Relaxed structures from a DFT study of SiCl2 adsorbed on α-cristobalite SiO2(101) with 2.4 OSiMe3 and 2.4 OH per nm²

They can include metastable forms and reference structures, such as a clean host or a free molecule. Learned potentials proposed many of the starting structures, and made any amorphous part.

A slab (C12Cl2H48O64Si37), relaxed in r2SCAN+rVV10 with the first 40 atoms held:
163
Lattice="12.8567 0 0 -2.0524 12.6918 0 0 0 33" pbc="T T F"
H 7.08 2.814 5
H 3.353 5.987 5
H -0.375 9.16 5
H 8.755 12.333 5
H 1.73 0.184 5.474
H 10.859 3.357 5.474
H 7.132 6.53 5.474
H 3.405 9.703 5.474
O 5.86 1.102 6.332
O 2.133 4.275 6.332
O 11.262 7.448 6.332
O 7.535 10.621 6.332
Si 6.589 2.542 6.355
Si 2.862 5.715 6.355
Si -0.866 8.888 6.355
Si 8.264 12.061 6.355
Si 2.254 0.294 6.843
O 9.267 0.518 6.773
Si 11.383 3.467 6.843
O 5.539 3.691 6.773
Si 7.656 6.64 6.843
O 1.812 6.864 6.773
Si 3.929 9.813 6.843
O 10.941 10.037 6.773
O 0 2.816 6.898
O 9.129 5.989 6.898
O 5.402 9.162 6.898
O 1.675 12.335 6.898
Si 5.232 0.017 7.345
O 2.383 1.84 7.29
Si 1.505 3.19 7.345
O 11.512 5.013 7.29
Si 10.634 6.363 7.345
O 7.785 8.186 7.29
Si 6.907 9.536 7.345
O 4.058 11.358 7.29
O 7.806 2.577 7.414
O 4.078 5.75 7.414
O 0.351 8.923 7.414
O 9.48 12.096 7.414
Si 9.102 1.72 7.839
Si 5.377 4.893 7.843
Si 1.648 8.069 7.834
Si 10.777 11.232 7.848
O 10.412 2.668 7.867
O 6.682 5.844 7.864
O 2.956 9.016 7.864
O -0.78 12.196 7.869
O 5.269 0.624 8.845
O 10.667 6.995 8.833
O 6.977 10.171 8.83
O 1.51 3.796 8.86
O 8.888 1.119 9.319
O 5.185 4.293 9.325
O 1.417 7.472 9.308
O 10.588 10.613 9.329
O 5.967 8.184 10.18
Si 4.869 0.165 10.346
O 9.744 5.02 10.277
Si 10.322 6.53 10.341
Si 6.567 9.678 10.312
O 2.143 11.391 10.251
O 0.545 1.903 10.369
Si 1.194 3.392 10.395
O 3.69 6.936 10.526
O 11.111 0.599 10.644
O 7.439 3.815 10.636
Si 2.198 7.512 10.717
Si 9.584 1.134 10.77
Si 5.917 4.329 10.766
O -0.081 10.061 10.752
Si -1.594 10.608 10.798
O 5.433 10.658 10.909
O 3.786 1.19 10.961
O 9.197 7.495 10.981
O 0.098 4.353 11.1
Si 12.585 0.831 11.222
O 11.651 6.618 11.246
Si 5.137 7.226 11.188
O 6.172 0.184 11.298
O 2.52 3.431 11.304
Si 8.905 4.055 11.273
O 2.271 9.013 11.315
O 7.834 9.719 11.302
Si 1.414 10.386 11.293
O 9.658 2.626 11.388
O 5.929 5.831 11.371
O -1.534 12.138 11.356
O 8.766 0.155 11.741
O 1.398 6.563 11.732
O 5.115 3.347 11.752
O 10.393 9.703 11.8
Si 5.348 11.977 11.846
Si 3.735 2.518 11.881
Si 0.004 5.769 11.897
Si 9.037 8.824 11.905
O 5.002 7.882 12.66
H 4.658 8.777 12.749
O 12.491 1.349 12.822
O 8.861 4.653 12.776
O 1.432 10.985 12.792
H 8.543 5.551 12.909
H 12.232 2.255 13.05
H 0.703 11.514 13.138
H -0.115 8.619 13.263
O 3.513 2.132 13.419
O 8.733 8.374 13.403
O 5.137 11.507 13.362
O -0.226 5.565 13.473
H 6.217 1.739 13.804
H 7.981 1.701 13.94
H 4.249 5.153 13.942
H 11.182 8.263 13.992
H 2.423 7.248 14.094
C -0.603 8.292 14.185
Si 9.881 12.665 14.202
H 1.222 3.949 14.297
C 7.047 1.439 14.447
H 5.581 4.132 14.487
C 4.563 4.454 14.722
Si 0.088 6.653 14.72
H 6.171 9.402 14.737
H 5.889 7.667 14.85
Cl -0.945 12.323 14.84
Si 4.986 12.304 14.827
Si 3.437 2.971 14.863
H -0.413 9.067 14.932
H 7.861 5.72 15.037
C 1.913 6.899 14.993
Si 8.304 8.16 14.995
H 2.544 11.916 15.018
C 1.654 3.392 15.129
H 9.601 6.016 15.061
H 1.095 2.462 15.247
C 6.493 8.487 15.236
H 2.422 6.005 15.348
H 7.361 11.848 15.292
H 7.009 2.041 15.358
C 8.64 6.379 15.428
Cl 11.351 1.565 15.497
H 3.493 10.532 15.558
C 3.432 11.624 15.581
H 4.597 5.009 15.664
H 9.168 10.348 15.746
H 2.033 7.673 15.759
C 6.456 11.919 15.901
H 1.498 3.975 16.04
H 10.374 9.097 16.038
H 11.742 4.963 16.074
C 9.306 9.311 16.061
H 5.014 1.614 16.25
H 3.361 0.992 16.336
C 3.965 1.899 16.282
C -0.712 5.961 16.258
H 6.285 8.592 16.305
H 8.638 6.257 16.515
H 6.345 10.987 16.454
H 8.668 0.033 16.621
H 11.328 6.591 16.613
H 3.303 11.931 16.62
H 0.015 5.879 17.069
H 8.967 9.237 17.098
H 3.799 2.459 17.207

A slab (C12Cl2H48O64Si37), relaxed in r2SCAN+rVV10 with the first 40 atoms held:
163
Lattice="12.8567 0 0 -2.0524 12.6918 0 0 0 33" pbc="T T F"
H 7.08 2.814 5
H 3.353 5.987 5
H -0.375 9.16 5
H 8.755 12.333 5
H 1.73 0.184 5.474
H 10.859 3.357 5.474
H 7.132 6.53 5.474
H 3.405 9.703 5.474
O 5.86 1.102 6.332
O 2.133 4.275 6.332
O 11.262 7.448 6.332
O 7.535 10.621 6.332
Si 6.589 2.542 6.355
Si 2.862 5.715 6.355
Si -0.866 8.888 6.355
Si 8.264 12.061 6.355
Si 2.254 0.294 6.843
O 9.267 0.518 6.773
Si 11.383 3.467 6.843
O 5.539 3.691 6.773
Si 7.656 6.64 6.843
O 1.812 6.864 6.773
Si 3.929 9.813 6.843
O 10.941 10.037 6.773
O 0 2.816 6.898
O 9.129 5.989 6.898
O 5.402 9.162 6.898
O 1.675 12.335 6.898
Si 5.232 0.017 7.345
O 2.383 1.84 7.29
Si 1.505 3.19 7.345
O 11.512 5.013 7.29
Si 10.634 6.363 7.345
O 7.785 8.186 7.29
Si 6.907 9.536 7.345
O 4.058 11.358 7.29
O 7.806 2.577 7.414
O 4.078 5.75 7.414
O 0.351 8.923 7.414
O 9.48 12.096 7.414
Si 9.105 1.723 7.836
Si 5.378 4.892 7.845
Si 1.648 8.068 7.836
Si 10.778 11.233 7.849
O 10.413 2.67 7.865
O 6.682 5.845 7.864
O 2.956 9.015 7.864
O -0.779 12.196 7.868
O 5.271 0.624 8.846
O 10.675 7.004 8.826
O 6.949 10.161 8.84
O 1.491 3.788 8.862
O 8.905 1.125 9.314
O 5.19 4.288 9.327
O 1.426 7.462 9.308
O 10.59 10.621 9.331
O 9.72 5.003 10.209
O 5.928 8.191 10.212
O 2.15 11.38 10.234
Si 4.865 0.158 10.344
Si 10.302 6.509 10.316
Si 6.554 9.676 10.332
O 0.557 1.867 10.387
Si 1.179 3.368 10.391
O 3.677 6.904 10.573
O 11.121 0.594 10.665
O 7.431 3.789 10.663
Si 2.186 7.495 10.728
O -0.073 10.058 10.743
Si 9.601 1.149 10.765
Si 5.911 4.315 10.774
Si -1.593 10.587 10.801
O 9.16 7.454 10.95
O 3.775 1.18 10.957
O 5.449 10.662 10.974
O 0.078 4.318 11.108
Si 8.913 4.058 11.25
O 11.618 6.581 11.242
Si 5.128 7.207 11.219
O 6.155 0.175 11.31
Si 12.591 0.804 11.259
O 2.512 3.435 11.287
O 2.269 8.999 11.316
O 7.84 9.693 11.298
Si 1.422 10.379 11.282
O 9.688 2.644 11.374
O 5.936 5.818 11.378
O -1.545 12.106 11.393
O 8.748 0.202 11.727
O 1.362 6.554 11.734
O 5.093 3.341 11.758
O 10.412 9.621 11.757
Si 3.711 2.512 11.871
Si -0.024 5.743 11.893
Si 9.036 8.78 11.884
Si 5.354 12.009 11.872
O 8.915 4.692 12.739
O 5.011 7.84 12.706
O 12.504 1.428 12.833
H 4.679 8.738 12.8
O 1.453 10.988 12.776
H 12.361 2.385 12.907
H 8.532 5.564 12.874
H 0.723 11.527 13.11
H -0.06 8.606 13.297
O 3.444 2.128 13.405
O 8.748 8.302 13.379
O 5.185 11.617 13.415
O -0.26 5.523 13.466
H 7.651 1.861 13.712
Cl 8.91 11.71 13.717
H 5.89 1.758 13.763
H 11.167 8.287 13.883
H 4.058 5.156 13.959
C -0.639 8.276 14.164
C 6.798 1.57 14.334
H 2.345 7.104 14.269
H 1.091 3.887 14.365
H 5.438 4.181 14.465
H 6.441 9.875 14.514
Si 12.114 0.551 14.623
H 7.106 5.944 14.605
C 4.416 4.463 14.725
Si -0.039 6.613 14.727
Cl -0.897 12.222 14.715
Si 4.956 12.478 14.832
Si 3.35 2.94 14.86
Si 8.177 8.143 14.933
H 5.726 8.306 14.897
H -0.494 9.029 14.943
H 2.604 11.731 15.034
H 8.783 5.699 15.118
C 1.763 6.82 15.15
C 6.537 8.991 15.144
H 6.807 2.234 15.201
C 1.563 3.325 15.171
H 1.014 2.391 15.318
C 7.902 6.328 15.25
H 9.259 0.442 15.625
H 2.224 5.939 15.59
C 3.511 11.628 15.633
H 4.45 5.011 15.67
H 3.743 10.56 15.695
H 9.705 9.865 15.848
H 10.794 5.873 15.945
H 1.85 7.638 15.871
C 6.423 12.464 15.981
H 1.446 3.901 16.091
C 9.422 8.848 16.123
C 11.863 5.915 16.16
H 10.332 8.251 16.182
H 6.414 9.3 16.184
H 6.868 11.487 16.157
H 3.348 0.916 16.266
H 4.961 1.64 16.272
C 3.896 1.859 16.266
H 7.557 6.198 16.281
H -0.665 4.898 16.384
H 3.308 11.987 16.642
H 8.13 0.161 16.945
H -0.857 6.519 17.06
H 8.981 8.879 17.123
H 3.656 2.377 17.2

A slab (C12Cl2H48O64Si37), relaxed in r2SCAN+rVV10 with the first 40 atoms held:
163
Lattice="12.8567 0 0 -2.0524 12.6918 0 0 0 33" pbc="T T F"
H 7.08 2.814 5
H 3.353 5.987 5
H -0.375 9.16 5
H 8.755 12.333 5
H 1.73 0.184 5.474
H 10.859 3.357 5.474
H 7.132 6.53 5.474
H 3.405 9.703 5.474
O 5.86 1.102 6.332
O 2.133 4.275 6.332
O 11.262 7.448 6.332
O 7.535 10.621 6.332
Si 6.589 2.542 6.355
Si 2.862 5.715 6.355
Si -0.866 8.888 6.355
Si 8.264 12.061 6.355
Si 2.254 0.294 6.843
O 9.267 0.518 6.773
Si 11.383 3.467 6.843
O 5.539 3.691 6.773
Si 7.656 6.64 6.843
O 1.812 6.864 6.773
Si 3.929 9.813 6.843
O 10.941 10.037 6.773
O 0 2.816 6.898
O 9.129 5.989 6.898
O 5.402 9.162 6.898
O 1.675 12.335 6.898
Si 5.232 0.017 7.345
O 2.383 1.84 7.29
Si 1.505 3.19 7.345
O 11.512 5.013 7.29
Si 10.634 6.363 7.345
O 7.785 8.186 7.29
Si 6.907 9.536 7.345
O 4.058 11.358 7.29
O 7.806 2.577 7.414
O 4.078 5.75 7.414
O 0.351 8.923 7.414
O 9.48 12.096 7.414
Si 9.107 1.725 7.831
Si 5.377 4.891 7.847
Si 1.649 8.065 7.842
Si 10.772 11.237 7.844
O 10.412 2.673 7.863
O 6.681 5.846 7.864
O 2.952 9.021 7.868
O -0.771 12.181 7.869
O 5.271 0.62 8.847
O 1.547 3.8 8.845
O 10.693 7.003 8.832
O 6.912 10.148 8.848
O 8.915 1.118 9.304
O 5.192 4.287 9.331
O 1.446 7.469 9.326
O 10.518 10.648 9.326
O 9.661 5.034 10.172
O 0.616 1.828 10.297
Si 10.291 6.516 10.32
O 5.904 8.213 10.291
O 2.193 11.389 10.299
Si 4.897 0.186 10.356
Si 1.196 3.338 10.354
Si 6.534 9.698 10.358
O 11.179 0.596 10.608
O -0.126 10.082 10.602
Si 9.67 1.157 10.726
O 7.419 3.766 10.689
O 3.653 6.95 10.702
Si 5.905 4.315 10.783
Si 2.141 7.484 10.783
Si -1.644 10.631 10.777
O 9.178 7.506 10.941
O 3.787 1.181 10.962
O 0.067 4.308 10.981
O 5.448 10.7 11.015
Si 8.916 4.054 11.227
Si 1.339 10.365 11.189
O 6.199 0.228 11.299
Si 12.627 0.86 11.28
O 9.732 2.662 11.317
O 2.501 3.43 11.295
O 11.58 6.53 11.289
Si 5.13 7.217 11.308
O 7.847 9.743 11.291
O 5.947 5.822 11.373
O 2.155 9.003 11.375
O -1.513 12.123 11.414
O 8.831 0.206 11.7
O 5.079 3.354 11.772
O 1.305 6.534 11.766
O 10.403 9.685 11.79
Si 3.702 2.514 11.884
Si -0.049 5.655 11.877
Si 9.03 8.819 11.883
Si 5.402 12.074 11.876
O 8.957 4.691 12.716
O 1.074 11.065 12.698
H 0.274 11.619 12.732
O 12.532 1.452 12.781
O 5.105 7.788 12.817
H 12.212 2.349 12.916
H 8.399 5.452 12.906
H 4.48 8.464 13.108
O 3.436 2.086 13.403
O -0.255 5.252 13.413
O 8.728 8.371 13.383
H 7.954 2.242 13.481
O 5.256 11.818 13.452
H -0.063 8.228 13.627
H 3.191 5.167 13.788
H 11.05 7.997 13.818
H 10.179 0.493 14.001
H 6.297 1.918 14.006
H 6.69 6.151 14.091
H 4.82 4.606 14.184
H 6.297 9.829 14.199
C 7.347 1.855 14.303
C -0.844 7.885 14.313
Si 2.122 11.456 14.399
C 3.787 4.644 14.542
H 0.757 3.332 14.59
Cl 2.722 9.384 14.587
Si 7.834 0.103 14.716
C 9.692 0.007 14.848
Si 3.188 2.903 14.841
Si -0.462 6.139 14.822
C 7.364 6.363 14.926
Si 7.989 8.117 14.853
H 8.008 11.672 14.895
H 8.144 5.603 14.972
H 1.092 1.681 15.126
H 10.177 5.099 15.112
C 6.559 9.276 15.1
H 7.502 2.525 15.154
C 1.383 2.727 15.246
H -0.82 8.564 15.167
H 1.897 6.694 15.303
H 5.669 8.725 15.409
H 3.776 5.248 15.45
Cl 0.264 11.41 15.479
C 11.069 5.205 15.731
H 10.028 0.518 15.756
C 1.083 6.215 15.848
H 6.763 6.255 15.834
H 11.44 4.197 15.94
H 6.79 10 15.883
H 5.245 2.154 16.028
H 9.653 9.444 16.106
C 4.172 2.133 16.214
H 1.423 5.246 16.209
H 10.056 7.73 16.204
C 9.232 8.44 16.197
H 1.175 3.014 16.279
H 4.807 11.123 16.268
C 4.976 12.201 16.288
H 3.867 1.101 16.396
H 4.016 12.688 16.46
H 10.79 5.658 16.683
H 0.87 6.844 16.718
H 3.983 2.697 17.132
H 5.618 12.422 17.146
H 8.727 8.38 17.166

A slab (C12Cl2H48O64Si37), relaxed in r2SCAN+rVV10 with the first 40 atoms held:
163
Lattice="12.8567 0 0 -2.0524 12.6918 0 0 0 33" pbc="T T F"
H 7.08 2.814 5
H 3.353 5.987 5
H -0.375 9.16 5
H 8.755 12.333 5
H 1.73 0.184 5.474
H 10.859 3.357 5.474
H 7.132 6.53 5.474
H 3.405 9.703 5.474
O 5.86 1.102 6.332
O 2.133 4.275 6.332
O 11.262 7.448 6.332
O 7.535 10.621 6.332
Si 6.589 2.542 6.355
Si 2.862 5.715 6.355
Si -0.866 8.888 6.355
Si 8.264 12.061 6.355
Si 2.254 0.294 6.843
O 9.267 0.518 6.773
Si 11.383 3.467 6.843
O 5.539 3.691 6.773
Si 7.656 6.64 6.843
O 1.812 6.864 6.773
Si 3.929 9.813 6.843
O 10.941 10.037 6.773
O 0 2.816 6.898
O 9.129 5.989 6.898
O 5.402 9.162 6.898
O 1.675 12.335 6.898
Si 5.232 0.017 7.345
O 2.383 1.84 7.29
Si 1.505 3.19 7.345
O 11.512 5.013 7.29
Si 10.634 6.363 7.345
O 7.785 8.186 7.29
Si 6.907 9.536 7.345
O 4.058 11.358 7.29
O 7.806 2.577 7.414
O 4.078 5.75 7.414
O 0.351 8.923 7.414
O 9.48 12.096 7.414
Si 9.104 1.724 7.835
Si 5.375 4.892 7.843
Si 1.648 8.063 7.846
O 10.412 2.671 7.864
O 6.681 5.845 7.865
O 2.95 9.021 7.87
Si 10.776 11.236 7.855
O -0.77 12.183 7.866
O 5.255 0.641 8.837
O 1.625 3.803 8.832
O 10.684 6.992 8.842
O 6.872 10.166 8.835
O 8.884 1.147 9.318
O 5.164 4.29 9.322
O 1.443 7.467 9.333
O 10.574 10.653 9.352
O 0.574 1.849 10.22
O 9.572 5.084 10.203
Si 4.884 0.227 10.346
Si 1.181 3.343 10.311
Si 10.253 6.546 10.338
O 5.857 8.262 10.324
O 2.187 11.424 10.317
Si 6.498 9.745 10.353
O 11.132 0.653 10.607
Si 9.627 1.204 10.748
O 7.364 3.746 10.694
O 3.627 6.933 10.748
Si 5.867 4.336 10.776
O 0.035 4.362 10.801
Si 2.112 7.47 10.803
O -0.114 10.155 10.76
Si -1.643 10.697 10.838
O 3.762 1.207 10.961
O 9.176 7.577 10.956
O 5.419 10.755 11.01
Si 8.843 4.088 11.25
O 7.843 9.826 11.228
Si 1.389 10.394 11.246
O 6.183 0.298 11.283
Si 12.585 0.93 11.256
O 9.681 2.71 11.347
O 5.955 5.849 11.339
O 11.525 6.513 11.332
Si 5.111 7.23 11.328
O 2.412 3.41 11.354
O 2.149 8.992 11.389
O -1.573 12.201 11.427
O 8.8 0.25 11.735
O 5.005 3.417 11.774
Si -0.084 5.609 11.824
O 1.245 6.536 11.785
O 10.377 9.753 11.838
Si 3.662 2.533 11.896
Si 8.994 8.901 11.878
Si 5.364 12.122 11.88
O 12.501 1.611 12.721
O 8.83 4.736 12.74
H 12.204 2.524 12.8
O 5.105 7.763 12.848
O 1.397 11.015 12.813
H 8.306 5.53 12.882
H 1.276 11.965 12.986
H 4.447 8.388 13.175
H 7.766 2.239 13.317
O -0.259 4.969 13.287
O 8.555 8.477 13.349
O 3.476 2.061 13.419
O 5.146 11.876 13.448
H 2.832 5.118 13.747
H 10.274 6.847 13.836
H 6.118 2.049 13.918
H -1.091 7.777 14.017
H 4.539 4.805 14.086
H 9.997 0.697 14.222
C 7.171 1.948 14.185
Si 0.916 9.846 14.375
C 3.525 4.696 14.481
C 11.128 7.024 14.486
H 6.19 10.013 14.466
H 0.729 2.988 14.624
Si 7.614 0.214 14.708
Si 3.18 2.899 14.846
H 10.134 3.942 14.788
Si -0.795 5.469 14.79
Cl 2.96 9.37 14.818
H 7.126 6.268 14.928
C 9.455 0.138 14.988
H 7.397 2.669 14.975
Si 8.127 8.499 14.953
H 7.772 11.804 14.973
H 1.265 1.426 15.222
H 5.683 8.506 15.216
C 6.458 9.271 15.217
C 1.427 2.503 15.303
H 10.315 9.657 15.299
H 3.461 5.309 15.382
H 8.817 6.096 15.433
H 1.288 6.616 15.443
H 10.774 7.445 15.425
C 10.979 4.111 15.459
C 7.933 6.727 15.51
H 11.518 3.169 15.58
Cl 0.67 11.595 15.573
C 0.628 5.883 15.914
C 9.412 9.492 15.89
H 9.714 0.571 15.959
H 3.546 12.256 15.969
H 5.34 2.537 16.054
C 4.286 2.321 16.22
H 1.228 5.028 16.216
H 6.443 9.76 16.194
H 9.016 10.47 16.169
C 4.609 12.346 16.197
H 1.189 2.804 16.325
H 4.175 1.254 16.41
H 10.58 4.388 16.439
H 4.948 11.369 16.543
H 7.601 6.717 16.553
H 0.225 6.345 16.82
H 9.711 8.994 16.816
H 6.774 0.367 17.018
H 3.979 2.848 17.13

A slab (C12Cl2H48O64Si37), relaxed in r2SCAN+rVV10 with the first 40 atoms held:
163
Lattice="12.8567 0 0 -2.0524 12.6918 0 0 0 33" pbc="T T F"
H 7.08 2.814 5
H 3.353 5.987 5
H -0.375 9.16 5
H 8.755 12.333 5
H 1.73 0.184 5.474
H 10.859 3.357 5.474
H 7.132 6.53 5.474
H 3.405 9.703 5.474
O 5.86 1.102 6.332
O 2.133 4.275 6.332
O 11.262 7.448 6.332
O 7.535 10.621 6.332
Si 6.589 2.542 6.355
Si 2.862 5.715 6.355
Si -0.866 8.888 6.355
Si 8.264 12.061 6.355
Si 2.254 0.294 6.843
O 9.267 0.518 6.773
Si 11.383 3.467 6.843
O 5.539 3.691 6.773
Si 7.656 6.64 6.843
O 1.812 6.864 6.773
Si 3.929 9.813 6.843
O 10.941 10.037 6.773
O 0 2.816 6.898
O 9.129 5.989 6.898
O 5.402 9.162 6.898
O 1.675 12.335 6.898
Si 5.232 0.017 7.345
O 2.383 1.84 7.29
Si 1.505 3.19 7.345
O 11.512 5.013 7.29
Si 10.634 6.363 7.345
O 7.785 8.186 7.29
Si 6.907 9.536 7.345
O 4.058 11.358 7.29
O 7.806 2.577 7.414
O 4.078 5.75 7.414
O 0.351 8.923 7.414
O 9.48 12.096 7.414
Si 9.104 1.72 7.841
Si 5.376 4.892 7.845
Si 1.648 8.07 7.835
O 10.41 2.671 7.867
O 6.682 5.843 7.866
O 2.958 9.015 7.865
Si 10.778 11.235 7.853
O -0.774 12.19 7.865
O 5.282 0.632 8.84
O 10.68 6.992 8.832
O 6.965 10.152 8.84
O 1.505 3.804 8.854
O 8.89 1.122 9.321
O 5.167 4.294 9.328
O 1.416 7.489 9.316
O 10.588 10.635 9.342
O 9.638 5.055 10.242
O 5.913 8.202 10.228
O 2.122 11.391 10.214
Si 4.842 0.168 10.321
O 0.48 1.885 10.291
Si 10.272 6.542 10.326
Si 6.531 9.692 10.324
Si 1.12 3.367 10.367
O 3.647 6.942 10.604
O 11.087 0.582 10.699
O 7.377 3.776 10.686
Si 2.151 7.521 10.748
Si 9.583 1.154 10.777
Si 5.864 4.32 10.785
O -0.106 10.085 10.783
Si -1.612 10.665 10.822
O 3.737 1.188 10.905
O 9.16 7.557 10.91
O 5.404 10.7 10.891
O 0.035 4.363 11.044
Si 5.107 7.224 11.236
O 6.111 0.197 11.318
Si 12.561 0.88 11.297
O 2.431 3.412 11.312
Si 8.86 4.067 11.265
O 11.562 6.596 11.289
O 7.779 9.744 11.341
Si 1.397 10.412 11.287
O 9.649 2.66 11.368
O 5.9 5.826 11.386
O 2.22 9.02 11.363
O -1.533 12.181 11.387
O 1.318 6.574 11.738
O 8.714 0.215 11.754
Si 3.654 2.501 11.844
O 5.02 3.362 11.767
O 10.35 9.755 11.81
Si 5.316 12.013 11.833
Si -0.06 5.744 11.89
Si 9.013 8.848 11.88
O 5.01 7.854 12.727
O 12.513 1.485 12.8
O 8.835 4.688 12.761
H 4.643 8.737 12.834
O 1.446 11.064 12.774
H 8.465 5.566 12.886
H 1.057 11.936 12.896
H 11.94 2.242 12.975
H 0.046 8.586 13.242
O 3.421 2.018 13.362
O 8.738 8.33 13.367
O 5.127 11.545 13.359
O -0.262 5.51 13.471
H 7.665 1.894 13.801
H 5.927 1.607 13.937
H 11.281 8.31 13.864
C -0.519 8.284 14.126
H 4.096 4.973 14.154
H 2.458 6.9 14.187
C 6.884 1.475 14.444
H 1.026 3.767 14.367
H 6.325 9.683 14.539
H 5.41 3.925 14.684
Si 0.041 6.608 14.705
H 7.641 12.565 14.68
Si 5.2 12.378 14.8
Si 3.272 2.731 14.858
Cl 10.583 2.899 14.929
C 4.382 4.226 14.898
H 7.38 5.876 14.9
Si 8.262 8.181 14.949
H -0.34 9.044 14.891
H 0.959 2.128 15.017
H 5.8 8.064 14.983
C 1.466 3.101 15.109
H 9.136 5.826 15.073
C 1.862 6.701 15.08
C 6.538 8.837 15.193
H 6.877 2.071 15.36
C 8.237 6.368 15.37
H 2.238 5.79 15.545
H 2.991 11.53 15.483
C 6.94 12.315 15.482
H 9.628 10.136 15.624
H 2.035 7.524 15.781
Si 11.692 1.425 15.949
H 4.369 4.712 15.877
H 7.231 11.356 15.906
C 3.992 11.519 15.918
H 3.184 0.561 16.031
C 9.461 9.129 16.015
H 4.291 10.475 16.036
H 1.275 3.503 16.107
H 10.92 6.015 16.106
H 10.43 8.635 16.088
H 4.798 1.26 16.174
C 3.737 1.495 16.164
C -0.855 6.04 16.229
H 6.408 9.163 16.229
H 9.076 0.384 16.266
H -0.539 5.038 16.527
H 8.119 6.243 16.451
H 3.941 11.97 16.911
H 9.061 9.226 17.028
H 3.472 1.891 17.148
H -0.628 6.718 17.057
Cl 11.615 2.215 17.896

A slab (C12Cl2H48O64Si37), relaxed in r2SCAN+rVV10 with the first 40 atoms held:
163
Lattice="12.8567 0 0 -2.0524 12.6918 0 0 0 33" pbc="T T F"
H 7.08 2.814 5
H 3.353 5.987 5
H -0.375 9.16 5
H 8.755 12.333 5
H 1.73 0.184 5.474
H 10.859 3.357 5.474
H 7.132 6.53 5.474
H 3.405 9.703 5.474
O 5.86 1.102 6.332
O 2.133 4.275 6.332
O 11.262 7.448 6.332
O 7.535 10.621 6.332
Si 6.589 2.542 6.355
Si 2.862 5.715 6.355
Si -0.866 8.888 6.355
Si 8.264 12.061 6.355
Si 2.254 0.294 6.843
O 9.267 0.518 6.773
Si 11.383 3.467 6.843
O 5.539 3.691 6.773
Si 7.656 6.64 6.843
O 1.812 6.864 6.773
Si 3.929 9.813 6.843
O 10.941 10.037 6.773
O 0 2.816 6.898
O 9.129 5.989 6.898
O 5.402 9.162 6.898
O 1.675 12.335 6.898
Si 5.232 0.017 7.345
O 2.383 1.84 7.29
Si 1.505 3.19 7.345
O 11.512 5.013 7.29
Si 10.634 6.363 7.345
O 7.785 8.186 7.29
Si 6.907 9.536 7.345
O 4.058 11.358 7.29
O 7.806 2.577 7.414
O 4.078 5.75 7.414
O 0.351 8.923 7.414
O 9.48 12.096 7.414
Si 9.104 1.721 7.838
Si 5.376 4.891 7.848
Si 1.648 8.069 7.839
O 10.41 2.671 7.867
O 6.681 5.844 7.866
O 2.957 9.016 7.866
Si 10.778 11.235 7.854
O -0.773 12.188 7.864
O 5.267 0.634 8.837
O 1.532 3.817 8.842
O 10.681 6.997 8.828
O 6.942 10.142 8.849
O 8.884 1.129 9.32
O 5.175 4.296 9.335
O 1.423 7.489 9.324
O 10.579 10.649 9.346
O 0.446 1.896 10.226
O 9.534 5.1 10.209
Si 4.804 0.206 10.32
Si 1.088 3.377 10.332
Si 10.212 6.568 10.31
O 5.814 8.259 10.274
Si 6.486 9.727 10.342
O 2.089 11.424 10.254
O 11.069 0.59 10.71
O 3.597 6.928 10.709
Si 9.58 1.193 10.773
O 7.334 3.758 10.783
Si 5.829 4.339 10.813
Si 2.104 7.531 10.784
O -0.136 10.106 10.81
Si -1.642 10.687 10.836
O 3.702 1.249 10.865
O -0.02 4.391 10.936
O 9.114 7.613 10.853
O 5.393 10.782 10.899
O 6.071 0.267 11.317
Si 12.55 0.914 11.278
O 9.673 2.71 11.331
O 2.348 3.428 11.34
Si 8.839 4.093 11.271
O 11.475 6.589 11.31
Si 5.07 7.241 11.291
Si 1.365 10.432 11.317
O 5.898 5.857 11.38
O 2.186 9.038 11.378
O 7.727 9.76 11.369
O -1.563 12.206 11.398
O 8.675 0.312 11.773
O 4.935 3.424 11.794
O 1.222 6.61 11.761
O 10.313 9.773 11.812
Si 5.284 12.099 11.829
Si 3.59 2.527 11.851
Si -0.128 5.726 11.851
Si 8.976 8.865 11.876
O 12.541 1.594 12.748
H 12.231 2.501 12.832
O 8.904 4.702 12.772
O 5.027 7.832 12.802
O 1.412 11.064 12.812
H 8.476 5.547 12.946
H 4.629 8.697 12.947
H 1.02 11.933 12.951
O 3.351 1.99 13.347
O 8.735 8.28 13.346
O -0.331 5.338 13.398
O 5.083 11.685 13.375
H -0.054 8.424 13.509
H 7.439 2.135 13.605
H 11.101 8.124 13.869
H 5.785 1.662 13.992
H 10.042 2.348 14.038
H 6.415 9.859 14.122
Cl 8.888 11.715 14.077
H 3.785 4.932 14.265
H 6.684 6.139 14.253
C -0.746 8.047 14.268
C 6.811 1.661 14.364
H 0.853 3.546 14.461
H 2.162 6.753 14.658
Si 5.332 12.614 14.731
H 5.174 3.972 14.768
Si -0.269 6.318 14.756
Si 8.037 8.132 14.847
Si 3.125 2.613 14.879
H 0.805 1.881 15.043
C 10.227 1.976 15.048
C 4.124 4.182 14.985
H 8.19 5.621 15.049
C 7.411 6.385 15.033
C 6.604 9.302 15.037
H -0.674 8.721 15.126
Si 9.684 0.209 15.216
C 1.306 2.844 15.161
H 11.291 2.072 15.268
H 6.855 2.288 15.259
H 5.69 8.766 15.302
C 1.464 6.41 15.426
H 10.431 5.443 15.595
H 9.667 2.603 15.745
H 1.827 5.462 15.819
H 6.825 10.019 15.829
H 3.373 11.643 15.835
H 3.286 0.367 15.893
H 4.071 4.634 15.978
C 11.45 5.505 15.982
H 6.877 6.315 15.986
H 9.709 9.522 16.017
C 3.705 1.352 16.114
C 4.409 11.822 16.134
H 4.788 1.259 16.156
H 1.118 3.202 16.177
H 11.791 4.484 16.171
H 1.488 7.141 16.24
H 10.114 7.808 16.196
C 9.293 8.522 16.159
H 4.853 10.868 16.413
H 11.425 6.032 16.938
H 4.407 12.462 17.018
H 3.357 1.635 17.111
H 8.794 8.509 17.133
Cl 7.951 12.358 17.2
